Relaxed structures: WSSe on WSi2N4

In the stack, the two sheets are strained by up to about 3% to share a cell.

The stack (N16S3Se3Si8W7), relaxed in r2SCAN+rVV10:
37
Lattice="5.6998 0 0 -2.8499 4.9362 0 0 0 27.5623" pbc="T T F"
N 1.425 0.823 6.978
N 4.275 0.823 6.978
N 0 3.291 6.979
N 2.85 3.291 6.979
Si 0 1.645 7.486
Si 2.85 1.645 7.486
Si -1.425 4.113 7.486
Si 1.425 4.113 7.486
N 0 1.645 9.217
N 2.85 1.645 9.217
N -1.425 4.114 9.217
N 1.425 4.113 9.217
W 0 0 10.484
W 2.85 0 10.484
W -1.425 2.468 10.484
W 1.425 2.468 10.484
N -0.001 1.646 11.754
N 2.85 1.645 11.752
N -1.424 4.114 11.753
N 1.425 4.113 11.753
Si -0.002 1.646 13.483
Si 2.85 1.645 13.48
Si -1.424 4.114 13.481
Si 1.426 4.113 13.481
N 1.423 0.824 13.989
N 4.273 0.821 13.991
N 0.001 3.292 13.994
N 2.853 3.29 13.985
Se 2.211 0.166 17.351
Se -0.639 1.818 17.351
Se 2.204 3.462 17.353
W 0.31 0.171 19.033
W 3.16 1.816 19.032
W 0.31 3.461 19.036
S 2.212 0.171 20.545
S -0.639 1.815 20.545
S 2.213 3.461 20.545
